Relaxed surfaces of NbKO2 (R3m)

Miller indices refer to the conventional cell with roughly a = 3.0 Å, c = 19.4 Å. A slab's termination, or an adsorbate's site, needn't be the most stable one. Unless it was free, the lattice is the bulk crystal's, which may come from another functional.

A (0001) slab (4 K, 4 Nb and 8 O atoms), relaxed in r2SCAN with the first 6 atoms held:
16
Lattice="3.0028 0 0 0 5.201 0 0 0 28.566" pbc="T T F"
O 1.501 0.867 12.364
O 0 3.467 12.364
K 0 1.734 14.283
K 1.501 4.334 14.283
O 0 0 16.292
O 1.501 2.6 16.292
K 0 0.011 7.912
O 1.501 0.841 9.834
O 0 3.492 9.841
Nb 1.501 2.608 11.057
Nb 0 5.196 11.102
Nb 0 1.741 17.573
Nb 1.501 4.327 17.588
O 0 0.008 18.831
O 1.501 2.593 18.809
K 1.501 0.88 20.661

A (11-20) slab (7 K, 7 Nb and 14 O atoms), relaxed in r2SCAN with the first 12 atoms held:
28
Lattice="5.201 0 0 1.7337 6.503 0 0 0 24.5683" pbc="T T F"
Nb 5.201 0.008 10.783
O 3.467 1.294 10.783
K 1.734 3.213 10.783
O 5.201 5.222 10.783
Nb 2.6 0.008 12.284
O 0.867 1.294 12.284
K 4.334 3.213 12.284
O 2.6 5.222 12.284
Nb 5.201 0.008 13.786
O 3.467 1.294 13.786
K 1.734 3.213 13.786
O 5.201 5.222 13.786
K 1.694 2.014 6.422
O 6.318 4.368 7.101
O 3.575 0.813 7.647
Nb 6.652 5.971 7.931
K 4.373 3.189 8.521
O 0.907 1.185 9.201
Nb 2.608 0.007 9.41
O 2.732 5.183 9.364
Nb 2.608 0.007 15.158
O 2.732 5.183 15.205
O 0.907 1.185 15.368
K 4.373 3.189 16.048
Nb 6.652 5.971 16.637
O 3.575 0.813 16.921
O 6.318 4.368 17.467
K 1.694 2.014 18.146

A (0001) slab (2 K, 2 Nb and 4 O atoms), relaxed in r2SCAN with the first 3 atoms held:
8
Lattice="3.0028 0 0 -1.5014 2.6005 0 0 0 26.5572" pbc="T T F"
K 1.501 0.867 12.274
O 0 1.734 14.283
Nb 1.501 0.867 15.572
O 0 0 7.963
Nb 0 1.734 9.084
O 0 0 10.401
O 0 1.734 16.871
K 0 0 18.731

A (01-12) slab (6 K, 6 Nb and 12 O atoms), relaxed in r2SCAN with the first 8 atoms held:
24
Lattice="3.0028 0 0 0 6.7301 0 0 0 29.2932" pbc="T T F"
O 0 3.706 12.805
K 1.501 1.542 13.126
O 0 6.194 13.469
Nb 1.501 4.728 13.975
O 1.501 3.036 15.318
K 0 0.872 15.638
O 1.501 5.524 15.981
Nb 0 4.058 16.488
K 1.501 2.63 7.427
O 0 4.684 8.062
O 0 0.502 8.404
Nb 1.501 5.847 8.944
K 0 2.209 10.333
O 1.501 4.341 10.405
O 1.501 0.068 10.9
Nb 0 5.375 11.487
O 0 2.369 17.817
K 1.501 0.132 18.33
O 0 4.822 18.489
Nb 1.501 3.395 18.957
O 1.501 1.685 20.354
O 1.501 4.222 21.01
Nb 0 2.788 21.359
K 0 6.258 21.528

A (01-15) slab (7 K, 7 Nb and 14 O atoms), relaxed in r2SCAN with the first 12 atoms held:
28
Lattice="3.0028 0 0 1.5014 7.815 0 0 0 30.3723" pbc="T T F"
K 1.501 2.797 12.108
O 3.003 4.949 12.501
Nb 1.501 5.541 13.937
O 3.003 7.092 13.929
K 3.003 1.355 14.272
O 1.501 3.507 14.665
Nb 3.003 4.099 16.101
O 1.501 5.65 16.092
K 3.003 7.728 16.436
O 3.003 2.065 16.828
Nb 1.501 2.657 18.265
O 3.003 4.207 18.256
K 1.501 7.361 6.395
O 3.003 7.727 8.344
K 3.003 4.432 9.355
Nb 3.003 0.566 9.656
O 1.501 2.044 9.705
O 1.501 6.389 10.395
O 3.003 0.663 11.775
Nb 3.003 6.944 11.795
K 1.501 6.105 18.93
O 1.501 0.646 19.009
Nb 3.003 1.299 20.39
O 1.501 2.818 20.375
O 1.501 7.108 21.317
K 3.003 4.129 22.087
Nb 1.501 0.083 22.531
O 3.003 1.514 22.535
